Relaxed structures from a DFT study of Bi at the coincidence interface of Cu(111) with Al-terminated α-Al2O3(0001)

They can include metastable forms and reference structures, such as a clean host or a free molecule. Learned potentials proposed many of the starting structures, and made any amorphous part.

A slab (Al32BiCu94O48), relaxed in r2SCAN with the first 29 atoms held:
175
Lattice="8.8491 2.1896 0 -6.3208 6.5688 0 0 0 36.88" pbc="T T F"
O 0.33 1.472 13.375
O -2.054 2.278 13.415
O 4.767 2.576 13.393
O 2.378 3.343 13.393
O -0.175 3.919 13.4
O -2.837 4.761 13.4
O 4.237 5.027 13.393
O -5.208 5.547 13.375
O 1.584 5.838 13.415
O -0.777 6.645 13.4
O -3.318 7.209 13.415
O 1.09 8.306 13.375
Al 1.89 1.812 13.943
Al 6.336 2.918 13.943
Al -1.263 5.108 13.944
Al 3.155 6.215 13.943
Cu -2.489 2.88 16.008
Cu 0.013 2.957 16.011
Cu -3.764 5.079 16.011
Cu 1.28 5.161 16.008
Cu -2.579 7.284 16.008
Cu -0.038 7.289 16.011
Cu 1.235 0.764 16.216
Cu 2.517 2.939 16.158
Cu 5.047 2.898 16.158
Cu 7.571 2.875 16.216
Cu 3.818 5.109 16.158
Cu 2.575 7.307 16.216
Cu -1.263 5.108 16.338
Al -3.159 3.283 6.499
Al 1.266 4.379 6.499
Al -6.319 6.568 6.499
Al -1.895 7.663 6.499
O -1.109 1.205 6.765
O 3.316 2.299 6.765
O 0.777 2.815 6.765
O -1.56 3.643 6.766
O 5.201 3.91 6.765
O -4.268 4.489 6.765
O 2.864 4.737 6.765
O 0.155 5.583 6.766
O -2.383 6.099 6.766
O -4.721 6.927 6.765
O 2.041 7.194 6.765
O -0.297 8.021 6.765
Al 1.898 1.824 7.717
Al 6.322 2.919 7.717
Al -1.263 5.108 7.719
Al 3.162 6.203 7.717
Al -0.631 2.554 7.953
Al 3.794 3.649 7.953
Al -3.791 5.838 7.953
Al 0.633 6.933 7.953
O 2.886 0.793 8.973
O 0.511 1.485 8.971
O 7.309 1.888 8.971
O 4.935 2.58 8.974
O 2.298 3.195 8.974
O -0.276 4.077 8.975
O 6.721 4.29 8.973
O -2.649 4.77 8.975
O 4.149 5.171 8.974
O 1.775 5.863 8.973
O -0.863 6.478 8.975
O 3.561 7.573 8.971
Al -3.159 3.284 9.878
Al 1.265 4.378 9.878
Al -6.319 6.568 9.872
Al -1.894 7.663 9.878
Al 1.899 1.825 10.302
Al 6.321 2.919 10.302
Al -1.263 5.108 10.305
Al 3.162 6.201 10.302
O -0.982 1.035 11.193
O 3.445 2.126 11.203
O 0.86 3.013 11.195
O -1.775 3.619 11.204
O 5.287 4.108 11.203
O -4.139 4.317 11.195
O 2.65 4.712 11.203
O 0.284 5.409 11.204
O -2.297 6.297 11.204
O -4.931 6.902 11.193
O 2.124 7.388 11.193
O -0.51 7.995 11.195
Al -0.633 2.554 12.204
Al 3.794 3.648 12.213
Al -3.79 5.84 12.204
Al 0.634 6.931 12.204
Al -6.319 6.568 12.437
Al 4.433 1.099 12.451
Al 1.266 4.37 12.451
Al 5.683 5.476 12.451
Cu -1.251 2.21 18.143
Cu -3.776 6.536 18.141
Cu 1.234 6.561 18.141
Cu 1.246 2.201 18.184
Cu 3.776 2.177 18.158
Cu 6.315 2.16 18.185
Cu -2.559 4.335 18.183
Cu 0.046 4.366 18.186
Cu 2.53 4.39 18.16
Cu 5.069 4.361 18.16
Cu -1.282 6.606 18.187
Cu 3.815 6.568 18.185
Cu 2.527 8.753 18.235
Cu 2.519 1.436 20.211
Cu -0.007 1.454 20.247
Cu 5.044 1.456 20.241
Cu -1.265 3.64 20.225
Cu 1.272 3.635 20.245
Cu 3.788 3.634 20.221
Cu 6.327 3.635 20.214
Cu -5.053 5.819 20.244
Cu -2.532 5.817 20.222
Cu -0.01 5.826 20.224
Cu 2.518 5.833 20.215
Cu 5.046 5.812 20.244
Cu 1.254 8.008 20.246
Cu 1.256 0.709 22.296
Cu -2.533 2.898 22.292
Cu -0.01 2.907 22.298
Cu 2.523 2.894 22.293
Cu 5.05 2.905 22.289
Cu 7.574 2.902 22.302
Cu -3.797 5.087 22.302
Cu -1.273 5.091 22.297
Cu 1.253 5.096 22.295
Cu 3.775 5.09 22.292
Cu -2.543 7.275 22.284
Cu -0.017 7.277 22.297
Cu 2.519 7.279 22.305
Cu 3.785 2.161 24.348
Cu 5.038 4.359 24.347
Cu -1.273 2.167 24.368
Cu 1.245 2.163 24.353
Cu 6.304 2.163 24.357
Cu 2.51 4.35 24.356
Cu -2.538 4.353 24.365
Cu -0.016 4.359 24.364
Cu -3.808 6.542 24.366
Cu -1.29 6.543 24.364
Cu 3.781 6.544 24.363
Cu 1.244 6.552 24.364
Cu 2.515 8.737 24.366
Cu -0.014 1.427 26.439
Cu 2.511 1.435 26.401
Cu 5.045 1.418 26.425
Cu -1.273 3.614 26.432
Cu 1.237 3.611 26.42
Cu 3.777 3.616 26.413
Cu 6.298 3.619 26.398
Cu -5.081 5.803 26.432
Cu -2.559 5.8 26.436
Cu -0.022 5.815 26.42
Cu 2.507 5.804 26.408
Cu 5.041 5.809 26.425
Cu 1.248 8 26.441
Cu 5.055 2.834 28.442
Cu 1.234 0.688 28.481
Cu -2.532 2.903 28.465
Cu -0.043 2.867 28.525
Cu 2.471 2.893 28.459
Cu 7.58 2.877 28.487
Cu -3.812 5.092 28.527
Cu -1.296 5.068 28.466
Cu 1.188 5.05 28.46
Cu 3.813 5.094 28.464
Cu -2.53 7.24 28.468
Cu -0.005 7.245 28.519
Cu 2.522 7.282 28.502
Cu 2.567 1.448 30.346
Cu 6.232 3.629 30.336
Cu 3.801 3.539 30.401
Bi 2.397 5.763 30.699

A slab (Al32BiCu94O48), relaxed in r2SCAN with the first 29 atoms held:
175
Lattice="8.8491 2.1896 0 -6.3208 6.5688 0 0 0 36.88" pbc="T T F"
O 0.33 1.472 13.375
O -2.054 2.278 13.415
O 4.767 2.576 13.393
O 2.378 3.343 13.393
O -0.175 3.919 13.4
O -2.837 4.761 13.4
O 4.237 5.027 13.393
O -5.208 5.547 13.375
O 1.584 5.838 13.415
O -0.777 6.645 13.4
O -3.318 7.209 13.415
O 1.09 8.306 13.375
Al 1.89 1.812 13.943
Al 6.336 2.918 13.943
Al -1.263 5.108 13.944
Al 3.155 6.215 13.943
Cu -2.489 2.88 16.008
Cu 0.013 2.957 16.011
Cu -3.764 5.079 16.011
Cu 1.28 5.161 16.008
Cu -2.579 7.284 16.008
Cu -0.038 7.289 16.011
Cu 1.235 0.764 16.216
Cu 2.517 2.939 16.158
Cu 5.047 2.898 16.158
Cu 7.571 2.875 16.216
Cu 3.818 5.109 16.158
Cu 2.575 7.307 16.216
Cu -1.263 5.108 16.338
Al -3.159 3.283 6.5
Al 1.266 4.379 6.5
Al -6.319 6.568 6.5
Al -1.895 7.663 6.5
O -1.109 1.205 6.766
O 3.316 2.299 6.766
O 0.777 2.815 6.767
O -1.56 3.643 6.768
O 5.201 3.91 6.766
O -4.268 4.488 6.767
O 2.864 4.737 6.767
O 0.155 5.583 6.768
O -2.383 6.099 6.768
O -4.721 6.927 6.766
O 2.041 7.194 6.766
O -0.297 8.021 6.767
Al 1.898 1.824 7.718
Al 6.322 2.919 7.718
Al -1.263 5.108 7.72
Al 3.162 6.203 7.718
Al -0.631 2.554 7.955
Al 3.794 3.649 7.955
Al -3.791 5.838 7.955
Al 0.633 6.933 7.955
O 2.886 0.793 8.974
O 0.511 1.485 8.972
O 7.309 1.888 8.972
O 4.935 2.58 8.975
O 2.298 3.195 8.975
O -0.276 4.077 8.976
O 6.721 4.29 8.974
O -2.649 4.77 8.976
O 4.149 5.171 8.975
O 1.775 5.863 8.974
O -0.863 6.478 8.976
O 3.562 7.573 8.972
Al -3.159 3.284 9.879
Al 1.265 4.378 9.879
Al -6.319 6.568 9.873
Al -1.894 7.663 9.879
Al 1.899 1.825 10.303
Al 6.321 2.919 10.303
Al -1.263 5.108 10.306
Al 3.162 6.201 10.303
O -0.982 1.035 11.194
O 3.445 2.126 11.204
O 0.86 3.013 11.196
O -1.775 3.619 11.205
O 5.287 4.108 11.203
O -4.139 4.317 11.196
O 2.65 4.712 11.204
O 0.284 5.409 11.204
O -2.297 6.297 11.204
O -4.931 6.902 11.194
O 2.124 7.388 11.194
O -0.51 7.995 11.196
Al -0.633 2.554 12.204
Al 3.794 3.649 12.213
Al -3.79 5.84 12.204
Al 0.634 6.931 12.204
Al -6.319 6.568 12.437
Al 4.433 1.099 12.451
Al 1.266 4.37 12.451
Al 5.683 5.476 12.451
Cu -1.25 2.213 18.145
Cu -3.774 6.539 18.143
Cu 1.235 6.562 18.144
Cu 1.249 2.203 18.186
Cu 3.777 2.178 18.159
Cu 6.315 2.163 18.186
Cu -2.559 4.339 18.183
Cu 0.047 4.366 18.184
Cu 2.531 4.394 18.16
Cu 5.073 4.363 18.16
Cu -1.279 6.609 18.185
Cu 3.816 6.57 18.186
Cu 2.529 8.754 18.23
Cu 2.522 1.44 20.218
Cu -0.003 1.456 20.243
Cu 5.048 1.459 20.244
Cu -1.264 3.645 20.224
Cu 1.275 3.639 20.244
Cu 3.791 3.638 20.216
Cu 6.33 3.638 20.219
Cu -5.052 5.826 20.242
Cu -2.525 5.823 20.224
Cu -0.008 5.827 20.224
Cu 2.522 5.837 20.219
Cu 5.05 5.817 20.244
Cu 1.258 8.014 20.241
Cu 1.259 0.716 22.302
Cu -2.53 2.907 22.295
Cu -0.007 2.912 22.292
Cu 2.53 2.902 22.292
Cu 5.051 2.914 22.292
Cu 7.58 2.907 22.302
Cu -3.792 5.095 22.292
Cu -1.269 5.096 22.307
Cu 1.257 5.099 22.295
Cu 3.781 5.092 22.291
Cu -2.535 7.281 22.296
Cu -0.009 7.281 22.292
Cu 2.522 7.286 22.302
Cu 6.307 2.171 24.35
Cu -1.27 2.176 24.364
Cu 1.255 2.179 24.351
Cu 3.789 2.175 24.359
Cu -2.539 4.362 24.37
Cu -0.007 4.363 24.37
Cu 2.518 4.358 24.36
Cu 5.043 4.368 24.36
Cu -3.801 6.548 24.364
Cu -1.274 6.554 24.37
Cu 1.251 6.555 24.364
Cu 3.788 6.55 24.35
Cu 2.519 8.743 24.365
Cu -0.003 1.438 26.417
Cu 2.52 1.443 26.405
Cu 5.054 1.438 26.437
Cu -1.27 3.624 26.427
Cu 1.251 3.618 26.438
Cu 3.781 3.626 26.431
Cu 6.303 3.625 26.406
Cu -5.071 5.809 26.417
Cu -2.544 5.812 26.427
Cu -0.011 5.822 26.428
Cu 2.52 5.811 26.405
Cu 5.039 5.822 26.438
Cu 1.249 8.012 26.417
Cu 1.235 0.687 28.461
Cu -2.529 2.926 28.458
Cu -0.033 2.874 28.522
Cu 2.498 2.905 28.486
Cu 5.043 2.868 28.485
Cu 7.597 2.886 28.462
Cu -3.81 5.111 28.524
Cu -1.275 5.082 28.47
Cu 1.219 5.075 28.459
Cu 3.804 5.092 28.486
Cu -2.516 7.245 28.457
Cu 0.017 7.263 28.522
Cu 2.512 7.295 28.461
Cu 2.542 1.391 30.342
Cu 6.328 3.663 30.342
Cu 2.474 5.811 30.342
Bi 3.779 3.62 31.02

A slab (Al32BiCu95O48), relaxed in r2SCAN with the first 29 atoms held:
176
Lattice="8.8491 2.1896 0 -6.3208 6.5688 0 0 0 36.88" pbc="T T F"
O 0.33 1.472 13.375
O -2.054 2.278 13.415
O 4.767 2.576 13.393
O 2.378 3.343 13.393
O -0.175 3.919 13.4
O -2.837 4.761 13.4
O 4.237 5.027 13.393
O -5.208 5.547 13.375
O 1.584 5.838 13.415
O -0.777 6.645 13.4
O -3.318 7.209 13.415
O 1.09 8.306 13.375
Al 1.89 1.812 13.943
Al 6.336 2.918 13.943
Al -1.263 5.108 13.944
Al 3.155 6.215 13.943
Cu -2.489 2.88 16.008
Cu 0.013 2.957 16.011
Cu -3.764 5.079 16.011
Cu 1.28 5.161 16.008
Cu -2.579 7.284 16.008
Cu -0.038 7.289 16.011
Cu 1.235 0.764 16.216
Cu 2.517 2.939 16.158
Cu 5.047 2.898 16.158
Cu 7.571 2.875 16.216
Cu 3.818 5.109 16.158
Cu 2.575 7.307 16.216
Cu -1.263 5.108 16.338
Bi 1.006 6.683 4.882
Al 1.344 4.317 6.16
Al 4.4 1.115 6.488
Al 5.689 5.467 6.461
O 3.321 2.337 6.736
O -1.561 3.663 6.708
O -4.275 4.475 6.743
O 0.225 5.567 6.746
O -2.337 6.093 6.707
O 2.036 7.232 6.738
O -1.092 1.176 6.801
O 0.785 2.862 6.77
O 5.191 3.91 6.754
O 2.834 4.714 6.841
O -4.719 6.936 6.78
O -0.313 7.977 6.837
Al 0.04 0.04 7.378
Al 1.915 1.857 7.682
Al 6.314 2.949 7.708
Al -1.26 5.095 7.709
Al 3.176 6.161 7.719
Al -0.644 2.588 7.893
Al -3.752 5.86 7.887
Al 3.787 3.654 7.985
Al 0.613 6.897 8.068
O 3.486 7.668 8.816
O 0.471 1.414 8.879
O 7.4 1.888 8.899
O -0.283 4.086 8.942
O -2.662 4.778 8.935
O 2.909 0.803 8.954
O 4.96 2.578 8.97
O 2.293 3.168 8.99
O 6.713 4.303 8.971
O 4.142 5.2 8.99
O 1.787 5.87 8.997
O -0.872 6.466 8.974
Al 4.43 1.096 9.905
Al -3.157 3.308 9.892
Al 1.25 4.356 9.885
Al 0.008 0.008 9.997
Al 1.937 1.829 10.316
Al 6.3 2.96 10.333
Al -1.266 5.107 10.327
Al 3.145 6.155 10.354
O -0.985 1.034 11.187
O 3.467 2.128 11.199
O 0.843 2.994 11.163
O -1.782 3.618 11.189
O 5.269 4.13 11.198
O -4.147 4.345 11.163
O 2.639 4.682 11.202
O 0.29 5.407 11.187
O -2.297 6.302 11.193
O -4.926 6.904 11.175
O 2.133 7.388 11.184
O -0.487 7.994 11.164
Al -0.636 2.558 12.239
Al -3.783 5.843 12.241
Al 0.632 6.925 12.241
Al 3.794 3.646 12.258
Al 0.002 0 12.494
Al 4.436 1.1 12.477
Al 1.265 4.366 12.473
Al 5.68 5.479 12.476
Cu -1.25 2.211 18.15
Cu -3.776 6.537 18.149
Cu 1.235 6.562 18.149
Cu 1.246 2.201 18.195
Cu 3.779 2.178 18.163
Cu 6.316 2.16 18.196
Cu -2.557 4.337 18.19
Cu 0.046 4.367 18.191
Cu 2.532 4.388 18.164
Cu 5.068 4.363 18.164
Cu -1.28 6.606 18.193
Cu 3.816 6.57 18.196
Cu 2.528 8.753 18.236
Cu 2.522 1.438 20.218
Cu -1.262 3.641 20.231
Cu 1.275 3.638 20.249
Cu 3.79 3.636 20.23
Cu 6.328 3.637 20.219
Cu -2.53 5.82 20.231
Cu -0.009 5.827 20.233
Cu 2.52 5.833 20.219
Cu 5.049 5.814 20.249
Cu -0.005 1.454 20.254
Cu 5.046 1.457 20.25
Cu -5.052 5.824 20.253
Cu 1.257 8.01 20.253
Cu 1.258 0.714 22.309
Cu -2.531 2.9 22.298
Cu -0.006 2.909 22.302
Cu 2.525 2.896 22.298
Cu 5.053 2.908 22.299
Cu 7.576 2.904 22.31
Cu -3.795 5.088 22.303
Cu -1.272 5.092 22.309
Cu 1.256 5.098 22.299
Cu 3.779 5.093 22.298
Cu -2.54 7.278 22.298
Cu -0.013 7.279 22.303
Cu 2.521 7.279 22.309
Cu -1.269 2.171 24.37
Cu 1.249 2.172 24.366
Cu 3.785 2.168 24.357
Cu 6.308 2.165 24.366
Cu -2.538 4.355 24.373
Cu -0.01 4.362 24.372
Cu 2.514 4.356 24.358
Cu 5.043 4.363 24.358
Cu -3.806 6.542 24.371
Cu -1.281 6.548 24.373
Cu 3.785 6.549 24.367
Cu 1.248 6.554 24.372
Cu 2.517 8.738 24.375
Cu -0.011 1.43 26.445
Cu 2.515 1.432 26.407
Cu 5.045 1.427 26.432
Cu -1.271 3.618 26.434
Cu 1.245 3.619 26.432
Cu 3.778 3.621 26.419
Cu 6.306 3.621 26.407
Cu -5.075 5.809 26.445
Cu -2.55 5.806 26.432
Cu -0.015 5.819 26.432
Cu 2.514 5.81 26.407
Cu 5.044 5.816 26.434
Cu 1.251 8.005 26.445
Cu 1.238 0.691 28.503
Cu 5.049 2.844 28.456
Cu -2.527 2.917 28.472
Cu -0.033 2.876 28.523
Cu 2.472 2.903 28.457
Cu 7.583 2.88 28.504
Cu -3.807 5.099 28.521
Cu -1.279 5.077 28.472
Cu 1.214 5.076 28.468
Cu 3.812 5.104 28.456
Cu -2.526 7.237 28.47
Cu 0.005 7.256 28.522
Cu 2.514 7.279 28.505
Cu 2.595 1.489 30.345
Cu 6.211 3.655 30.345
Cu 2.522 5.697 30.344
Cu 3.779 3.614 30.386

A slab (Al32BiCu94O48), relaxed in r2SCAN with the first 29 atoms held:
175
Lattice="8.8491 2.1896 0 -6.3208 6.5688 0 0 0 36.88" pbc="T T F"
O 0.33 1.472 13.375
O -2.054 2.278 13.415
O 4.767 2.576 13.393
O 2.378 3.343 13.393
O -0.175 3.919 13.4
O -2.837 4.761 13.4
O 4.237 5.027 13.393
O -5.208 5.547 13.375
O 1.584 5.838 13.415
O -0.777 6.645 13.4
O -3.318 7.209 13.415
O 1.09 8.306 13.375
Al 1.89 1.812 13.943
Al 6.336 2.918 13.943
Al -1.263 5.108 13.944
Al 3.155 6.215 13.943
Cu -2.489 2.88 16.008
Cu 0.013 2.957 16.011
Cu -3.764 5.079 16.011
Cu 1.28 5.161 16.008
Cu -2.579 7.284 16.008
Cu -0.038 7.289 16.011
Cu 1.235 0.764 16.216
Cu 2.517 2.939 16.158
Cu 5.047 2.898 16.158
Cu 7.571 2.875 16.216
Cu 3.818 5.109 16.158
Cu 2.575 7.307 16.216
Cu -1.263 5.108 16.338
Al -3.159 3.283 6.498
Al 1.266 4.379 6.498
Al -6.319 6.568 6.499
Al -1.895 7.663 6.498
O -1.109 1.205 6.764
O 3.316 2.3 6.764
O 0.777 2.816 6.765
O -1.56 3.643 6.766
O 5.201 3.909 6.764
O -4.268 4.489 6.765
O 2.864 4.737 6.765
O 0.155 5.583 6.766
O -2.383 6.099 6.766
O -4.72 6.927 6.764
O 2.041 7.194 6.764
O -0.297 8.021 6.765
Al 1.898 1.824 7.716
Al 6.322 2.919 7.716
Al -1.263 5.108 7.718
Al 3.162 6.203 7.716
Al -0.631 2.554 7.952
Al 3.794 3.649 7.952
Al -3.791 5.838 7.952
Al 0.633 6.933 7.952
O 2.886 0.793 8.972
O 0.511 1.485 8.97
O 7.309 1.888 8.97
O 4.935 2.58 8.973
O 2.298 3.195 8.973
O -0.276 4.077 8.974
O 6.721 4.29 8.972
O -2.649 4.77 8.974
O 4.149 5.171 8.973
O 1.775 5.863 8.972
O -0.863 6.478 8.974
O 3.561 7.573 8.97
Al -3.159 3.284 9.877
Al 1.265 4.378 9.877
Al -6.319 6.568 9.871
Al -1.894 7.663 9.877
Al 1.899 1.825 10.301
Al 6.321 2.919 10.301
Al -1.263 5.108 10.304
Al 3.162 6.201 10.302
O -0.982 1.035 11.193
O 3.445 2.126 11.203
O 0.86 3.013 11.195
O -1.776 3.619 11.203
O 5.287 4.108 11.202
O -4.139 4.317 11.195
O 2.65 4.712 11.202
O 0.284 5.409 11.203
O -2.296 6.297 11.203
O -4.931 6.902 11.193
O 2.124 7.388 11.193
O -0.509 7.995 11.195
Al -0.633 2.554 12.203
Al 3.794 3.649 12.213
Al -3.79 5.84 12.203
Al 0.635 6.931 12.203
Al -6.319 6.568 12.437
Al 4.432 1.1 12.451
Al 1.267 4.37 12.451
Al 5.682 5.476 12.451
Cu -1.249 2.211 18.143
Cu -3.778 6.537 18.142
Cu 1.234 6.563 18.143
Cu 1.248 2.201 18.184
Cu 3.776 2.178 18.158
Cu 6.314 2.162 18.183
Cu -2.558 4.337 18.184
Cu 0.046 4.368 18.186
Cu 2.531 4.391 18.159
Cu 5.07 4.363 18.159
Cu -1.283 6.606 18.187
Cu 3.814 6.569 18.184
Cu 2.528 8.753 18.233
Cu 2.521 1.438 20.212
Cu -0.003 1.457 20.247
Cu 5.047 1.458 20.242
Cu -1.263 3.642 20.226
Cu 1.272 3.638 20.24
Cu 3.789 3.637 20.218
Cu 6.328 3.639 20.214
Cu -5.053 5.822 20.246
Cu -2.531 5.82 20.226
Cu -0.01 5.83 20.226
Cu 2.518 5.835 20.213
Cu 5.048 5.817 20.24
Cu 1.254 8.014 20.245
Cu 1.262 0.712 22.301
Cu -2.53 2.907 22.291
Cu -0.007 2.911 22.299
Cu 2.523 2.898 22.282
Cu 5.053 2.91 22.283
Cu 7.578 2.91 22.302
Cu -3.794 5.091 22.3
Cu -1.272 5.095 22.306
Cu 1.251 5.098 22.291
Cu 3.779 5.095 22.283
Cu -2.537 7.278 22.29
Cu -0.014 7.281 22.299
Cu 2.516 7.281 22.301
Cu 3.785 2.168 24.338
Cu 2.513 4.356 24.338
Cu 5.043 4.364 24.34
Cu -1.271 2.179 24.37
Cu 1.254 2.172 24.352
Cu 6.305 2.17 24.353
Cu -2.537 4.358 24.378
Cu -0.013 4.362 24.376
Cu -3.799 6.539 24.369
Cu -1.279 6.546 24.377
Cu 1.242 6.549 24.367
Cu 3.782 6.545 24.352
Cu 2.516 8.739 24.362
Cu -0.01 1.442 26.421
Cu 2.518 1.429 26.392
Cu 5.037 1.426 26.418
Cu 1.245 3.631 26.417
Cu 3.779 3.624 26.381
Cu 6.309 3.63 26.392
Cu -5.069 5.806 26.42
Cu 2.507 5.813 26.392
Cu 5.051 5.814 26.419
Cu 1.243 8.004 26.421
Cu -1.27 3.64 26.462
Cu -2.534 5.799 26.461
Cu -0.032 5.814 26.459
Cu 2.488 2.902 28.411
Cu 5.043 2.863 28.411
Cu 3.8 5.096 28.414
Cu 1.229 0.689 28.466
Cu -2.54 2.883 28.483
Cu -0.006 2.853 28.514
Cu 7.587 2.879 28.467
Cu -3.846 5.091 28.511
Cu 1.249 5.085 28.48
Cu -2.554 7.27 28.485
Cu 0.011 7.295 28.513
Cu 2.511 7.288 28.468
Bi -1.282 5.08 29.549
Cu 2.486 1.555 30.337
Cu 6.205 3.545 30.337
Cu 2.618 5.756 30.337
Cu 3.775 3.618 30.354
